Relaxed point defects in HfZr4C5 (I4/mmm)

Each is one defect in a periodic cell, named by the atoms that it adds and removes. Nearby atoms may have rearranged, and its site needn't be the most stable one. Unless it was free, the lattice is the bulk crystal's, which may come from another functional.

One interstitial Cu atom (C45CuHf9Zr36), relaxed in r2SCAN with the lattice free:
91
Lattice="-10.0007 0 0 5.0003 5.0003 11.8161 0 20.0013 23.6322" pbc="T T T"
Zr -8.302 1.686 2.304
Zr -5.016 1.686 2.304
Zr -1.659 1.675 2.341
Zr -6.659 3.341 4.717
Zr -3.318 3.329 4.715
Zr 0.001 3.329 4.715
C -6.659 3.328 7.09
C -3.335 3.358 7.111
C 0.018 3.358 7.111
Zr -8.316 4.998 7.095
Zr -5.002 4.998 7.095
Zr -1.659 4.998 7.116
C -4.998 4.998 9.478
C -1.659 4.998 9.502
C 1.681 4.998 9.478
Zr -3.348 6.641 9.508
Zr 0.03 6.641 9.508
Zr -6.659 6.672 9.464
C -6.659 6.661 11.815
C -3.33 6.669 11.814
C 0.013 6.669 11.814
Hf -8.32 8.336 11.814
Hf -4.997 8.336 11.814
Hf -1.659 8.345 11.814
C -9.995 9.998 11.813
C -6.659 9.998 11.814
C -3.322 9.998 11.813
C -4.992 8.335 14.149
C -1.659 8.337 14.15
C 1.675 8.335 14.149
C -8.326 11.661 14.149
C -4.992 11.661 14.149
C -1.659 11.659 14.15
Zr -6.659 9.998 14.162
Zr -3.333 9.998 14.163
Zr 0.016 9.998 14.163
C -3.329 9.998 16.537
C 0.011 9.998 16.537
C 3.342 9.998 16.539
Zr -5 11.667 16.531
Zr -1.659 11.655 16.533
Zr 1.682 11.667 16.531
C -6.659 13.32 16.507
C -3.298 13.322 16.517
C -0.019 13.322 16.517
Cu -6.659 14.998 17.722
C -4.982 11.637 18.927
C 1.665 11.637 18.927
C -1.659 11.668 18.907
Zr -3.327 13.339 18.913
Zr 0.01 13.339 18.913
C -8.337 14.998 18.937
C -4.981 14.998 18.937
C -1.659 14.998 18.905
Zr -6.659 13.131 19.09
C -3.321 13.332 21.295
C 0.004 13.332 21.295
C 3.342 13.307 21.328
Zr -4.981 14.998 21.287
Zr -1.659 14.998 21.282
Zr 1.664 14.998 21.287
C -6.659 16.689 21.328
C -3.321 16.665 21.295
C 0.004 16.665 21.295
Hf -3.32 16.66 23.63
Hf 0.003 16.66 23.63
Hf 3.342 16.651 23.63
C -4.987 18.327 23.63
C -1.659 18.335 23.631
C 1.67 18.327 23.63
Hf -6.659 19.999 23.63
Hf -3.311 19.999 23.63
Hf -0.006 19.999 23.63
Zr -5.016 18.31 25.936
Zr 1.699 18.31 25.936
C -6.659 19.999 25.942
C -3.35 19.999 25.932
C 0.032 19.999 25.932
Zr -1.659 18.321 25.973
Zr -3.526 19.999 28.17
Zr 0.209 19.999 28.17
Zr 3.342 19.999 28.328
C -5.02 21.675 28.333
C -1.659 21.677 28.323
C 1.703 21.675 28.333
Zr -4.99 21.658 30.729
Zr 1.673 21.658 30.729
Zr -1.659 21.866 30.906
Zr 3.342 23.324 33.097
Zr -3.348 23.356 33.14
Zr 0.03 23.356 33.14
